Relaxed structures: P21/m ZrTe3(001) on Fm-3m TiC(100)

3 cells of ZrTe3(001) on 8 of TiC(100), with [100] along [011]; the film is strained by +3.4% and +2.7% in the plane and −1.1% along its normal. The learned potential PET-MAD placed the film on the substrate, for up to three pairs of terminations. DFT then relaxed up to 6 Å on each side of the interface, with the rest of the substrate held and the rest of the film rigid, and the same atoms of each slab alone.

The interface (48 C, 36 Te, 48 Ti and 12 Zr atoms), relaxed in r2SCAN+rVV10:
144
Lattice="6.1178 0 0 0 12.2356 0 0 0 44.8" pbc="T T F"
C 3.058 0 7.24
C 6.117 0 7.24
C 3.058 3.059 7.24
C 6.117 3.059 7.24
C 3.058 6.118 7.24
C 6.117 6.118 7.24
C 3.058 9.177 7.24
C 6.117 9.177 7.24
Ti 1.528 1.53 7.34
Ti 4.587 1.53 7.34
Ti 1.528 4.589 7.34
Ti 4.587 4.589 7.34
Ti 1.528 7.648 7.34
Ti 4.587 7.648 7.34
Ti 1.528 10.707 7.34
Ti 4.587 10.707 7.34
Ti 3.058 0.002 9.429
Ti 6.117 0.002 9.429
C 1.528 1.529 9.413
C 4.587 1.529 9.413
Ti 3.058 3.061 9.429
Ti 6.117 3.061 9.429
C 1.528 4.588 9.413
C 4.587 4.588 9.413
Ti 3.058 6.12 9.429
Ti 6.117 6.12 9.429
C 1.528 7.647 9.413
C 4.587 7.647 9.413
Ti 3.058 9.178 9.429
Ti 6.117 9.178 9.429
C 1.528 10.706 9.413
C 4.587 10.706 9.413
C 0 -0.001 11.566
C 3.059 -0.001 11.566
Ti 1.528 1.532 11.574
Ti 4.587 1.532 11.574
C 0 3.058 11.566
C 3.059 3.058 11.566
Ti 1.528 4.591 11.574
Ti 4.587 4.591 11.574
C 0 6.117 11.566
C 3.059 6.117 11.566
Ti 1.528 7.649 11.574
Ti 4.587 7.649 11.574
C 0 9.176 11.566
C 3.059 9.176 11.566
Ti 1.528 10.708 11.574
Ti 4.587 10.708 11.574
Ti 0 0.001 13.725
Ti 3.058 0.001 13.725
C 1.529 1.533 13.733
C 4.588 1.533 13.732
Ti 3.058 3.065 13.73
Ti 6.117 3.065 13.73
C 1.529 4.592 13.744
C 4.588 4.592 13.743
Ti 3.058 6.118 13.735
Ti 6.117 6.118 13.735
C 1.529 7.645 13.743
C 4.588 7.645 13.742
Ti -0.001 9.172 13.73
Ti 3.058 9.172 13.73
C 1.529 10.704 13.732
C 4.588 10.704 13.732
C 0 0.001 15.883
C 3.057 0.001 15.883
Ti 1.529 1.536 15.865
Ti 4.588 1.536 15.863
C 0 3.062 15.904
C 3.057 3.062 15.903
Ti 1.529 4.592 15.893
Ti 4.588 4.592 15.892
C 0 6.118 15.917
C 3.057 6.118 15.917
Ti 1.529 7.644 15.892
Ti 4.588 7.644 15.891
C 0 9.174 15.902
C 3.057 9.174 15.902
Ti 1.529 10.7 15.864
Ti 4.588 10.7 15.863
Ti 3.058 -0.001 17.953
Ti 6.117 -0.001 17.953
C 1.529 1.514 18.038
C 4.587 1.514 18.025
Ti 3.059 3.043 18.005
Ti 6.116 3.043 18.005
Ti 3.058 6.118 18.031
Ti 6.117 6.118 18.031
Ti 3.059 9.192 18.002
Ti 6.116 9.192 18.003
C 1.529 10.721 18.036
C 4.587 10.721 18.023
C 1.528 4.576 18.096
C 4.587 4.575 18.082
C 1.529 7.661 18.094
C 4.587 7.662 18.08
Te 3.142 2.095 21.129
Te 6.036 2.096 21.126
Te 3.186 6.125 21.138
Te 5.99 6.126 21.134
Te 3.141 10.161 21.129
Te 6.037 10.16 21.125
Zr 4.592 0.009 22.753
Zr 4.591 4.07 22.809
Zr 4.591 8.185 22.807
Te 1.524 0.011 23.866
Te 1.524 4.089 23.888
Te 1.524 8.168 23.887
Te 4.592 2.025 24.94
Te 4.592 6.128 24.948
Te 4.592 10.227 24.941
Zr 1.524 2.05 26.023
Zr 1.524 6.128 26.023
Zr 1.524 10.207 26.023
Te 2.922 0.008 27.684
Te 2.922 4.087 27.684
Te 2.922 8.165 27.684
Te 0.182 0.017 27.767
Te 0.182 4.096 27.767
Te 0.182 8.174 27.767
Te 4.515 2.072 31.049
Te 4.515 6.151 31.049
Te 4.515 10.229 31.049
Te 1.78 2.031 31.154
Te 1.78 6.109 31.154
Te 1.78 10.188 31.154
Zr 3.181 0.004 32.805
Zr 3.181 4.082 32.805
Zr 3.181 8.161 32.805
Te 0.105 0.016 33.871
Te 0.105 4.095 33.871
Te 0.105 8.173 33.871
Te 3.179 2.047 34.954
Te 3.179 6.126 34.954
Te 3.179 10.204 34.954
Zr 0.108 2.052 36.025
Zr 0.108 6.13 36.025
Zr 0.108 10.209 36.025
Te 1.503 0.006 37.693
Te 4.889 0.02 37.748
Te 1.503 4.085 37.693
Te 4.889 4.098 37.748
Te 1.503 8.163 37.693
Te 4.889 8.177 37.748

The strained slab of P21/m ZrTe3(001) alone (36 Te and 12 Zr atoms), relaxed in r2SCAN+rVV10:
48
Lattice="6.1178 0 0 0 12.2356 0 0 0 30.24" pbc="T T F"
Te 3.212 2.047 6.804
Te 5.953 2.043 6.793
Te 3.213 6.126 6.803
Te 5.953 6.122 6.793
Te 3.212 10.204 6.804
Te 5.953 10.2 6.793
Zr 4.588 0.006 8.5
Zr 4.588 4.084 8.5
Zr 4.588 8.163 8.5
Te 1.521 0.008 9.563
Te 1.521 4.086 9.563
Te 1.521 8.165 9.564
Te 4.591 2.046 10.652
Te 4.591 6.124 10.652
Te 4.591 10.202 10.652
Zr 1.521 2.046 11.714
Zr 1.521 6.125 11.714
Zr 1.521 10.204 11.714
Te 2.919 0.005 13.374
Te 2.919 4.084 13.374
Te 2.919 8.162 13.374
Te 0.18 0.014 13.458
Te 0.18 4.093 13.458
Te 0.18 8.171 13.458
Te 4.513 2.069 16.739
Te 4.513 6.148 16.739
Te 4.513 10.226 16.739
Te 1.778 2.028 16.845
Te 1.778 6.106 16.845
Te 1.778 10.185 16.845
Zr 3.179 0.001 18.496
Zr 3.179 4.079 18.496
Zr 3.179 8.158 18.496
Te 0.103 0.013 19.562
Te 0.103 4.091 19.562
Te 0.103 8.17 19.562
Te 3.177 2.044 20.645
Te 3.177 6.123 20.645
Te 3.177 10.201 20.645
Zr 0.106 2.049 21.715
Zr 0.106 6.127 21.715
Zr 0.106 10.206 21.715
Te 1.501 0.003 23.383
Te 4.887 0.017 23.439
Te 1.501 4.082 23.383
Te 4.887 4.095 23.439
Te 1.501 8.16 23.383
Te 4.887 8.174 23.439
